Relaxed surfaces of InAg6 (C2/m)

Miller indices refer to the conventional cell with roughly a = 9.3 Å, b = 4.1 Å, c = 6.6 Å, beta = 98.1°. A slab's termination, or an adsorbate's site, needn't be the most stable one. Unless it was free, the lattice is the bulk crystal's, which may come from another functional.

A (31-1) slab (18 Ag and 3 In atoms), relaxed in RPBE:
21
Lattice="7.9647 0 0 -3.9701 6.9128 0 0 0 19.3434" pbc="T T F"
In 1.692 4.296 7.025
Ag 6.235 0.34 7.221
Ag 1.131 1.31 7.167
Ag 3.99 2.31 7.235
Ag 4.58 5.262 7.202
Ag -1.149 3.285 7.256
Ag -0.565 6.263 7.25
Ag 2.864 0.998 9.632
In 0 0 9.672
Ag 5.682 1.992 9.667
Ag 0.6 2.971 9.673
Ag 3.395 3.942 9.67
Ag -1.687 4.921 9.677
Ag 1.131 5.915 9.712
Ag 4.56 0.65 12.093
Ag -0.585 1.651 12.141
Ag 5.144 3.628 12.087
Ag 0.005 4.602 12.108
Ag -2.24 6.573 12.122
Ag 2.863 5.603 12.177
In 2.303 2.617 12.318

A (31-1) slab with H added as an adsorbate (18 Ag, 1 H and 3 In atoms), relaxed in RPBE with the first 14 atoms held:
22
Lattice="7.9647 0 0 -3.9701 6.9128 0 0 0 19.3434" pbc="T T F"
In 1.692 4.296 5.775
Ag 1.131 1.31 5.917
Ag 6.235 0.34 5.971
Ag 3.99 2.31 5.985
Ag -1.149 3.285 6.006
Ag 4.58 5.262 5.952
Ag -0.565 6.263 6
In 0 0 8.422
Ag 2.864 0.998 8.382
Ag 5.682 1.992 8.417
Ag 0.6 2.971 8.423
Ag 3.395 3.942 8.42
Ag -1.687 4.921 8.427
Ag 1.131 5.915 8.462
Ag 5.101 3.671 10.809
Ag -0.021 4.567 10.828
Ag -2.185 6.585 10.822
Ag 4.546 0.67 10.889
Ag -0.567 1.678 10.921
Ag 2.87 5.588 11.036
In 2.304 2.64 11.061
H 6.243 0.372 11.746

A (31-1) slab with H added as an adsorbate (18 Ag, 1 H and 3 In atoms), relaxed in RPBE with the first 14 atoms held:
22
Lattice="7.9647 0 0 -3.9701 6.9128 0 0 0 19.3434" pbc="T T F"
In 1.692 4.296 5.775
Ag 1.131 1.31 5.917
Ag 6.235 0.34 5.971
Ag 3.99 2.31 5.985
Ag -1.149 3.285 6.006
Ag 4.58 5.262 5.952
Ag -0.565 6.263 6
In 0 0 8.422
Ag 2.864 0.998 8.382
Ag 5.682 1.992 8.417
Ag 0.6 2.971 8.423
Ag 3.395 3.942 8.42
Ag -1.687 4.921 8.427
Ag 1.131 5.915 8.462
Ag 4.574 0.705 10.819
Ag -0.559 1.62 10.851
Ag 5.133 3.625 10.884
Ag 0.002 4.59 10.928
Ag 2.795 5.595 10.9
Ag -2.23 6.583 10.927
In 2.296 2.623 11.066
H -1.708 4.926 11.786

A (31-1) slab with H added as an adsorbate (18 Ag, 1 H and 3 In atoms), relaxed in RPBE with the first 14 atoms held:
22
Lattice="7.9647 0 0 -3.9701 6.9128 0 0 0 19.3434" pbc="T T F"
In 1.692 4.296 5.775
Ag 1.131 1.31 5.917
Ag 6.235 0.34 5.971
Ag 3.99 2.31 5.985
Ag -1.149 3.285 6.006
Ag 4.58 5.262 5.952
Ag -0.565 6.263 6
In 0 0 8.422
Ag 2.864 0.998 8.382
Ag 5.682 1.992 8.417
Ag 0.6 2.971 8.423
Ag 3.395 3.942 8.42
Ag -1.687 4.921 8.427
Ag 1.131 5.915 8.462
Ag 4.508 0.655 10.826
Ag 5.19 3.598 10.818
Ag -0.575 1.677 10.943
Ag 0.011 4.615 10.85
Ag -2.227 6.58 10.929
In 2.342 2.696 11.022
Ag 2.847 5.608 11.008
H 0.015 0.018 11.74

A (31-1) slab with S added as an adsorbate (18 Ag, 3 In and 1 S atoms), relaxed in RPBE with the first 14 atoms held:
22
Lattice="7.9647 0 0 -3.9701 6.9128 0 0 0 19.3434" pbc="T T F"
In 1.692 4.296 5.775
Ag 1.131 1.31 5.917
Ag 6.235 0.34 5.971
Ag 3.99 2.31 5.985
Ag -1.149 3.285 6.006
Ag 4.58 5.262 5.952
Ag -0.565 6.263 6
In 0 0 8.422
Ag 2.864 0.998 8.382
Ag 5.682 1.992 8.417
Ag 0.6 2.971 8.423
Ag 3.395 3.942 8.42
Ag -1.687 4.921 8.427
Ag 1.131 5.915 8.462
Ag 4.527 0.626 10.775
Ag 5.127 3.593 10.812
Ag 0.001 4.602 10.804
Ag -0.729 1.657 10.889
Ag 2.794 5.588 10.899
Ag -2.24 6.411 10.855
In 2.405 2.73 11.099
S 1.072 1.201 12.577

A (31-1) slab with S added as an adsorbate (18 Ag, 3 In and 1 S atoms), relaxed in RPBE with the first 14 atoms held:
22
Lattice="7.9647 0 0 -3.9701 6.9128 0 0 0 19.3434" pbc="T T F"
In 1.692 4.296 5.775
Ag 1.131 1.31 5.917
Ag 6.235 0.34 5.971
Ag 3.99 2.31 5.985
Ag -1.149 3.285 6.006
Ag 4.58 5.262 5.952
Ag -0.565 6.263 6
In 0 0 8.422
Ag 2.864 0.998 8.382
Ag 5.682 1.992 8.417
Ag 0.6 2.971 8.423
Ag 3.395 3.942 8.42
Ag -1.687 4.921 8.427
Ag 1.131 5.915 8.462
Ag 4.544 0.634 10.792
Ag -0.632 1.661 10.836
Ag 5.194 3.608 10.832
Ag 0.006 4.593 10.813
Ag -2.194 6.537 10.836
Ag 2.853 5.729 11.026
In 2.098 2.447 11.22
S 3.508 3.927 12.66

A (31-1) slab with S added as an adsorbate (18 Ag, 3 In and 1 S atoms), relaxed in RPBE with the first 14 atoms held:
22
Lattice="7.9647 0 0 -3.9701 6.9128 0 0 0 19.3434" pbc="T T F"
In 1.692 4.296 5.775
Ag 1.131 1.31 5.917
Ag 6.235 0.34 5.971
Ag 3.99 2.31 5.985
Ag -1.149 3.285 6.006
Ag 4.58 5.262 5.952
Ag -0.565 6.263 6
In 0 0 8.422
Ag 2.864 0.998 8.382
Ag 5.682 1.992 8.417
Ag 0.6 2.971 8.423
Ag 3.395 3.942 8.42
Ag -1.687 4.921 8.427
Ag 1.131 5.915 8.462
Ag 5.162 3.62 10.79
Ag -0.018 4.614 10.819
Ag -2.236 6.545 10.809
Ag 4.447 0.674 10.858
Ag -0.477 1.752 10.942
In 2.299 2.615 10.972
Ag 2.924 5.432 11.023
S 6.229 0.339 12.527
